Relaxed structures: amorphous Zn51Al35Ga7Mg7 oxide

A learned potential made each cell by melting and quenching, and DFT then relaxed it at 0 K.

A cell of the glass, with its volume free (Al15Ga3Mg3O52Zn22), relaxed in r2SCAN+rVV10:
95
Lattice="10.4195 0 0 0 10.4195 0 0 0 10.4195" pbc="T T T"
Ga 0.675 0.853 0.184
Zn 1.468 8.476 0.45
O 4.563 3.418 0.564
O 1.477 2.464 0.667
O 2.216 10.321 0.719
O 5.363 0.735 0.773
Al 0.632 3.992 0.985
Zn 5.173 5.273 1.049
O 2.792 7.191 1.033
O 10.101 8.5 0.958
Zn 8.43 2.164 1.243
O 9.677 0.658 1.378
O 9.365 3.816 1.355
Al 8.355 5.272 1.524
O 6.76 4.789 2.026
Al 6.329 0.243 2.141
Al 9.269 9.508 2.129
Zn 2.272 1.282 2.301
Zn 5.291 2.769 2.295
O 1.457 4.758 2.336
O 7.524 9.371 2.316
O 7.016 1.856 2.523
Al 2.424 6.248 2.471
O 9.174 6.309 2.596
O 4.029 5.606 2.878
O 3.768 1.985 3.329
O 5.311 10.14 3.462
O 0.921 1.947 3.611
Zn 6.109 5.506 3.648
O 1.463 7.117 3.699
O 9.968 8.925 3.657
Zn 0.509 3.93 3.821
Al 10.05 7.13 3.794
Zn 3.578 3.964 3.851
Mg 6.602 8.806 4.087
O 5.631 3.71 4.16
Mg 7.432 2.665 4.33
O 2.583 0.098 4.547
Al 4.301 0.566 4.641
Zn 1.881 8.804 4.593
O 8.228 0.731 4.748
O 9.24 3.632 4.737
O 6.12 7.01 4.726
Zn 9.821 1.71 4.948
Al 2.039 1.887 5.062
O 2.127 3.781 5.106
O 9.373 6.697 5.378
Zn 9.3 9.479 5.409
Zn 4.469 6.725 5.63
O 3.701 1.877 5.945
O 7.507 9.006 5.86
Zn 5.175 3.32 6.042
O 5.247 10.238 6.035
O 6.656 2.197 6.117
O 3.107 7.929 6.069
Al 7.015 0.372 6.16
Zn 9.763 4.925 6.189
Zn 7.618 7.104 6.179
O 0.772 1.536 6.305
O 0.456 9.211 6.474
O 4.588 5.053 6.606
Zn 1.341 7.581 6.931
Mg 2.609 4.503 6.98
O 1.049 5.643 7.098
Zn 3.988 9.299 7.203
Al 0.804 0.219 7.461
O 8.104 0.707 7.506
Al 3.416 1.579 7.691
Zn 7.691 2.722 7.732
O 8.796 4.266 7.752
O 6.752 6.405 7.838
O 2.502 0.085 7.904
O 2.555 2.966 8.165
Al 5.268 5.307 8.358
O 9.529 6.773 8.507
O 4.76 1.22 8.72
O 6.13 3.792 8.722
Al 8.17 5.61 8.659
O 3.471 5.401 8.779
Al 0.688 6.052 8.793
O 10.259 0.392 9.011
O 1.682 7.551 9.024
Al 8.385 0.291 9.138
O 4.361 8.66 9.053
Zn 6.24 8.047 9.314
O 7.728 9.154 9.587
Ga 3.457 7.053 9.675
O 7.64 1.756 9.894
Ga 5.747 2.267 9.879
Zn 2.871 3.722 9.868
O 1.028 4.899 10.01
O 5.317 6.435 9.984
Zn 8.964 7.739 10.116
Zn 3.982 10.339 10.09
O 8.055 5.948 10.372

A cell of the glass, with its volume free (Al15Ga3Mg3O52Zn22), relaxed in r2SCAN+rVV10:
95
Lattice="10.3735 0 0 0 10.3735 0 0 0 10.3735" pbc="T T T"
Zn 0.359 9.558 0.018
Al 5.44 6.193 0.189
O 2.402 7.555 0.256
O 10.116 1.098 0.417
O 5.473 7.981 0.413
O 3.635 0.242 0.597
O 6.113 0.662 0.887
Zn 0.589 6.935 0.892
O 6.922 5.551 0.964
O 4.369 2.918 1.404
O 8.213 2.914 1.6
O 4.508 5.759 1.729
Al 9.722 2.013 1.826
O 0.469 8.955 1.822
Al 4.498 1.154 1.879
Zn 3.112 7.061 2.01
Al 7.634 4.477 2.137
Zn 5.793 8.227 2.323
Zn 7.22 1.343 2.396
O 1.361 6.265 2.536
Al 4.693 4.238 2.552
O 7.604 8.107 2.702
Zn 1.761 10.001 2.658
O 8.94 5.492 2.758
Zn 9.159 9.349 2.754
O 0.527 2.842 2.867
O 3.031 0.925 3.083
O 9.046 0.876 3.071
O 6.312 4.175 3.29
Zn 0.334 4.729 3.3
O 4.14 8.249 3.265
O 5.603 1.101 3.355
Zn 2.289 2.616 3.636
Al 8.395 6.883 3.702
O 3.524 4.043 3.867
Zn 0.997 7.267 4.126
O 9.577 8.094 4.299
O 0.807 10.15 4.51
Ga 10.219 1.488 4.764
Al 5.79 0.95 5.07
O 0.379 5.631 5.058
O 7.615 6.175 5.101
O 2.78 6.496 5.148
Ga 4.001 7.902 5.073
Zn 2.706 0.482 5.191
O 9.326 3.036 5.309
Zn 6.566 4.406 5.258
Al 3.433 4.853 5.403
O 1.588 2.071 5.617
Al 9.962 9.179 5.717
O 6.386 9.79 5.716
O 6.68 2.247 5.849
O 9.249 0.462 6.038
O 4.341 1.257 6.026
Zn 9.202 5.017 5.981
O 3.174 9.215 5.994
Zn 7.01 7.807 6.066
O 4.895 4.533 6.331
O 5.2 7.399 6.379
O 0.734 8.035 6.535
Al 8.271 2.428 6.592
O 2.233 4.49 6.613
Al 1.39 6.175 6.563
O 8.585 8.511 6.921
O 7.785 4.16 7.05
Zn 4.853 9.807 7.093
Mg 5.033 2.679 7.194
Al 1.88 2.895 7.191
Zn 7.687 10.2 7.336
O 10.299 5.719 7.609
Zn 4.78 6.08 7.708
Mg 2.217 8.741 7.682
O 2.534 6.772 7.886
Zn 9.748 7.54 8.072
O 8.303 1.618 8.203
O 0.454 3.018 8.199
O 3.213 2.42 8.356
O 3.76 9.44 8.637
O 6.214 10.284 8.65
Al 7.216 4.456 8.686
O 1.041 10.175 8.692
Zn 10.117 1.329 8.844
Al 10.349 4.547 8.941
O 6.465 6.062 8.906
O 5.999 3.158 8.966
Zn 2.762 0.674 9.271
Al 2.518 6.202 9.539
Mg 6.896 1.488 9.622
O 8.732 4.593 9.589
O 4.101 5.381 9.554
Zn 4.185 3.401 9.879
O 1.165 5.194 10.031
O 9.608 7.719 10
Ga 5.038 9.622 10.025
Zn 8.209 6.476 10.272

A cell of the glass, with its volume free (Al15Ga3Mg3O52Zn22), relaxed in r2SCAN+rVV10:
95
Lattice="10.4703 0 0 0 10.4703 0 0 0 10.4703" pbc="T T T"
O 8.355 6.671 0.049
O 5.216 10.062 0.022
O 7.407 1.68 0.062
Al 4.095 0.931 0.266
O 8.746 9.799 0.347
O 1.696 3.336 0.369
Al 6.754 6.11 0.42
Al 0.186 4.228 0.518
O 4.695 2.51 0.621
O 0.725 0.648 0.663
Zn 9.245 1.24 0.716
Al 6.395 2.911 0.664
Mg 3.514 4.183 0.656
O 2.788 6.125 0.858
Al 1.255 6.931 0.963
O 9.454 3.218 1.21
O 1.335 8.552 1.516
O 0.172 5.633 1.647
O 3.283 0.38 1.762
Zn 4.912 9.288 1.796
Al 1.617 10.179 1.919
Mg 8.876 6.596 2.134
O 7.034 5.929 2.152
Zn 8.029 9.808 2.209
O 6.831 3.179 2.463
O 4.442 4.681 2.574
Al 8.591 2.845 2.653
O 8.775 1.111 2.82
Zn 3.429 6.5 2.766
O 9.01 8.357 2.897
O 4.589 7.917 2.975
O 6.26 10.035 3.03
Al 6.125 4.777 3.067
Zn 2.946 1.463 3.474
O 1.497 0.037 3.625
Mg 0.402 4.756 3.588
Zn 6.212 1.339 3.731
O 1.805 3.049 3.857
O 2.028 5.804 3.919
O 9.321 3.478 4.087
Zn 3.429 4.102 4.159
Zn 5.817 8.443 4.347
O 4.539 2.103 4.43
O 9.401 6.102 4.359
Ga 9.052 7.904 4.647
Zn 9.147 1.471 4.766
O 6.406 5.096 4.77
Al 1.069 10.038 5.231
O 7.313 1.36 5.322
Zn 8.368 4.769 5.348
O 7.447 8.404 5.525
O 10.418 8.725 5.64
Zn 1.417 2.57 5.689
O 4.696 7.463 5.741
O 0.211 1.023 5.835
Zn 1.902 5.757 5.805
O 3.79 4.867 5.979
Al 5.303 5.79 5.991
Al 4.722 1.927 6.219
O 2.477 9.72 6.22
Zn 6.899 10.189 6.575
Ga 3.335 8.161 6.733
O 5.018 0.277 6.786
O 3.024 2.155 6.771
O 1.122 4.191 6.833
O 8.799 3.82 6.988
Zn 7.479 2.431 7.081
O 1.781 7.154 7.055
O 5.67 3.025 7.215
Zn 7.468 7.404 7.311
Al 0.306 8.097 7.315
O 6.255 5.936 7.453
Zn 3.025 3.917 7.623
Zn 3.197 0.348 7.681
Zn 10.034 0.632 7.713
O 9.372 7.061 7.699
O 8.154 0.766 7.78
Al 10.264 3.757 7.921
O 6.863 8.967 8.324
O 0.401 9.521 8.332
Zn 5.695 4.427 8.543
O 3.746 8.28 8.55
O 0.283 2.21 8.693
O 3.788 4.715 9.143
Al 9.572 6.437 9.33
Ga 5.389 8.633 9.296
O 10.139 4.762 9.371
Zn 7.503 0.041 9.474
O 2.905 1.031 9.456
Zn 3.606 6.59 9.584
O 0.532 7.266 9.873
Al 1.423 1.813 9.98
Zn 0.004 9.18 10.228
O 6.454 4.468 10.333
O 5.448 7.146 10.382

A cell of the glass, with its volume free (Al15Ga3Mg3O52Zn22), relaxed in r2SCAN+rVV10:
95
Lattice="10.3959 0 0 0 10.3959 0 0 0 10.3959" pbc="T T T"
O 2.829 5.442 0.013
Ga 9.954 6.109 0.199
Al 8.813 3.246 0.326
O 5.629 6.435 0.293
O 0.493 7.723 0.344
O 5.946 9.379 0.323
Zn 3.735 2.079 0.604
O 8.296 6.84 0.667
Zn 7.803 8.684 0.752
Al 7.027 5.623 0.87
O 2.343 0.127 1.084
O 9.789 4.507 1.14
Zn 2.34 7.285 1.066
O 2.141 2.97 1.155
Zn 0.406 9.329 1.436
O 5.333 1.497 1.487
Al 2.837 4.501 1.517
O 8.183 2.43 1.826
Al 5.728 10.267 1.858
O 10.213 0.546 2.134
O 4.402 4.302 2.286
Zn 1.116 1.959 2.381
Mg 6.012 3.116 2.375
O 7.399 10.012 2.423
Al 8.617 0.909 2.597
O 7.114 4.917 2.558
O 2.028 5.665 2.571
Al 2.796 10.048 2.712
O 1.886 8.533 2.807
Zn 8.95 4.113 2.888
O 4.504 9.583 2.911
O 6.607 7.443 3.512
O 2.259 0.968 3.688
O 0.202 3.403 3.686
Zn 4.792 7.914 3.756
Zn 3.663 5.207 3.851
Zn 0.897 5.139 4.073
Al 6.963 5.831 4.082
Zn 7.459 9.041 4.249
O 8.587 1.156 4.337
O 6.047 2.628 4.342
Zn 1.869 7.877 4.627
O 9.331 8.863 4.679
O 3.645 6.864 4.761
O 8.472 5.324 4.879
O 3.389 3.75 5.126
Zn 2.566 2.031 5.17
Zn 9.911 2.509 5.21
Al 7.126 1.598 5.27
O 5.811 5.248 5.344
O 0.716 6.475 5.375
Al 5.099 3.59 5.488
O 6.425 10.362 5.549
Zn 9.178 7.287 5.744
Zn 9.745 10.322 5.773
O 2.903 8.9 6.145
O 0.627 1.36 6.318
O 8.13 2.661 6.28
O 7.177 7.502 6.264
Al 8.471 4.364 6.429
Zn 4.608 10.009 6.359
O 3.419 1.146 6.696
O 10.203 4.285 6.746
Zn 3.428 7.073 6.788
Al 6.287 6.142 6.902
Zn 1.893 10.321 7.036
O 5.343 2.934 7.076
Zn 7.268 9.216 7.117
Al 0.502 5.934 7.208
O 7.371 4.978 7.615
O 2.223 5.858 7.609
O 9.926 7.354 7.557
O 8.884 10.184 7.551
Zn 0.344 2.673 7.932
O 4.943 6.507 7.957
O 5.542 9.325 8.048
Ga 3.801 2.407 8.076
O 2.136 3.182 8.434
Zn 6.559 3.351 8.651
O 1.296 9.977 8.79
Mg 10.194 8.732 8.885
Al 1.959 4.836 9.017
Al 8.658 0.725 9.052
O 7.017 1.393 9.082
O 0.257 5.273 9.099
Ga 5.654 0.253 9.36
O 3.873 0.797 9.351
O 9.504 2.249 9.412
O 4.638 3.332 9.549
Mg 5.075 7.898 9.517
Zn 4.683 5.228 9.577
Al 2.653 9.923 9.875
O 3.305 8.334 10.116
O 8.99 9.773 10.137
O 7.366 4.162 10.309

A cell of the glass, with its volume free (Al15Ga3Mg3O52Zn22), relaxed in r2SCAN+rVV10:
95
Lattice="10.6139 0 0 0 10.6139 0 0 0 10.6139" pbc="T T T"
Mg 7.902 0.718 0.034
Al 0.299 1.625 0.012
O 3.304 5.724 0.047
Zn 6.671 8.801 0.214
Ga 5.013 6.116 0.495
O 0.471 6.436 0.525
Zn 3.592 9.027 0.536
O 6.483 1.99 0.777
O 4.21 0.19 0.879
O 9.587 1.18 1.161
Ga 3.264 1.713 1.181
O 8.982 4.047 1.254
O 1.426 1.47 1.369
Zn 7.006 3.761 1.355
O 0.391 9.413 1.456
O 7.338 9.949 1.504
Zn 10.361 5.311 1.853
O 6.099 6.767 1.862
Zn 5.743 0.543 1.969
Al 0.292 0.348 2.439
O 3.696 8.516 2.38
Zn 9.232 2.67 2.622
O 3.464 2.566 2.838
Zn 10.339 8.151 2.836
O 9.258 6.572 3.036
Mg 1.565 2.899 3.053
Mg 7.369 6.053 3.093
O 6.546 4.217 3.198
Zn 4.79 7.203 3.233
O 0.912 4.741 3.348
Zn 7.911 10.191 3.31
O 3.698 5.619 3.474
Al 2.49 8.965 3.51
O 0.06 1.795 3.593
Zn 4.611 3.911 3.583
O 1.708 10.528 3.607
O 1.422 7.571 3.71
O 9.71 9.927 3.676
O 6.346 0.482 3.796
Al 2.074 5.932 4.008
O 8.784 3.472 4.384
Zn 9.691 5.474 4.561
Al 7.103 3.983 4.982
O 5.644 7.586 5.016
Zn 10.48 0.438 5.086
O 7.585 5.737 5.118
O 3.3 9.233 5.081
Zn 2.633 0.519 5.329
Zn 5.709 0.86 5.479
O 5.416 3.591 5.468
O 2.167 5.825 5.763
Al 9.488 3.252 6.037
Al 4.563 8.539 6.002
O 4.024 1.408 6.212
O 10.336 4.752 6.239
Al 6.796 6.864 6.185
O 10.237 1.811 6.595
Zn 1.829 8.552 6.606
O 1.203 10.398 6.591
O 7.85 3.442 6.654
O 0.201 7.476 6.742
O 7.108 0.76 6.801
Al 4.54 2.953 6.894
Zn 3.756 5.723 6.955
Al 0.878 5.835 6.952
O 7.866 7.967 7.048
O 3.497 7.702 7.199
O 5.616 9.287 7.156
O 9.26 9.986 7.353
O 5.739 6.165 7.456
O 3.332 3.974 7.585
Al 9.512 8.271 7.578
Al 7.325 9.786 7.602
Al 10.567 0.487 7.708
Al 7.383 2.169 7.776
O 5.809 2.89 8.188
Zn 4.993 7.94 8.459
Zn 6.711 4.951 8.625
O 1.371 5.748 8.636
O 8.574 5.208 8.95
O 8.436 1.98 9.146
Zn 2.262 3.871 9.249
O 9.879 8.179 9.3
O 0.429 0.29 9.427
O 7.275 9.889 9.353
O 0.5 3.136 9.815
Zn 9.229 3.631 9.825
Zn 9.745 6.319 9.793
O 2.155 8.357 9.986
Zn 5.27 2.776 10.069
Al 1.917 6.586 10.126
O 3.41 2.709 10.286
O 5.107 7.86 10.291
Ga 0.499 9.167 10.266
O 6.027 4.696 10.472

A cell of the glass, with its volume free (Al17Ga3Mg3O56Zn23), relaxed in r2SCAN+rVV10:
102
Lattice="10.5419 0 0 0 10.5419 0 0 0 10.5419" pbc="T T T"
O 5.557 5.753 0.049
Zn 7.183 6.881 0.011
Zn 0.999 9.552 0.189
O 3.949 8.289 0.319
Zn 2.287 1.692 0.379
O 9.121 3.088 0.5
O 8.732 5.854 0.627
Zn 9.399 1.168 0.815
O 7.699 8.638 0.751
O 4.297 1.868 0.984
Al 7.397 2.928 0.992
O 7.465 1.203 1.301
Zn 4.404 6.581 1.434
Zn 1.331 4.685 1.524
O 2.409 6.324 1.55
Ga 6.757 10.063 1.539
O 2.048 10.524 1.465
O 0.282 7.981 1.558
Zn 3.702 9.542 1.874
O 1.968 2.857 1.986
O 7.172 4.092 2.283
Al 3.706 2.654 2.423
Zn 8.824 5.265 2.506
O 9.869 0.799 2.624
Zn 9.306 8.496 2.667
O 4.284 4.266 2.831
Al 1.496 7.424 2.835
O 5.376 9.859 2.806
O 5.624 6.637 2.917
O 10.515 4.506 2.952
Zn 0.162 2.588 3.136
Al 5.892 4.916 3.131
Zn 1.051 10.405 3.11
O 7.86 9.644 3.205
O 2.931 8.378 3.266
O 8.396 6.901 3.544
Mg 6.658 8.093 3.644
Al 8.39 0.766 3.782
O 6.765 1.527 3.864
O 3.916 1.652 3.906
O 0.371 8.797 3.985
Zn 3.124 5.157 4.143
O 1.579 6.314 4.204
Al 5.313 0.489 4.258
O 1.198 1.209 4.527
O 9.262 2.372 4.552
O 6.218 4.642 4.853
Zn 7.41 3.075 4.975
Mg 0.518 4.86 4.989
Al 3.362 8.197 4.963
Al 2.629 2.057 5.096
O 2.205 3.733 5.087
O 4.3 9.645 5.216
Al 8.543 6.575 5.251
O 8.69 0.16 5.515
O 9.123 4.986 5.628
O 4.092 6.566 5.554
Al 0.348 8.692 5.746
Ga 10.311 1.143 5.759
O 6.92 7.16 5.833
O 5.908 0.668 6.014
Al 5.687 5.856 6.006
O 9.609 7.597 6.192
O 2.036 8.202 6.196
O 3.022 1.351 6.641
Al 7.496 0.705 6.732
O 0.403 10.106 6.824
Ga 4.455 0.068 6.919
Zn 2.51 6.429 6.917
O 7.632 2.471 6.98
Zn 9.332 3.609 7
O 0.081 2.236 7.24
O 0.886 5.399 7.173
Zn 7.361 8.136 7.52
O 5.735 5.156 7.623
Zn 9.829 6.348 7.774
Zn 1.953 9.294 7.999
O 7.516 10.033 7.988
O 3.922 9.336 8.125
Mg 6.896 3.696 8.334
Al 2.941 1.751 8.354
Zn 0.092 0.792 8.469
O 4.651 1.422 8.559
O 8.73 4.615 8.582
Zn 1.693 4.575 8.715
O 3.282 6.098 8.72
O 5.874 7.681 8.834
O 8.737 7.49 8.941
Al 5.036 6.081 8.957
O 1.944 0.507 9.175
O 2.475 3.05 9.384
O 1.102 8.133 9.383
Al 4.903 8.998 9.545
Zn 8.373 9.401 9.6
O 6.471 2.881 10.044
O 9.913 10.499 10.019
Al 5.355 1.511 10.158
Al 9.432 4.562 10.181
O 0.554 5.155 10.237
Zn 2.439 7.053 10.242
Zn 10.135 7.155 10.435
O 5.703 10.314 10.41
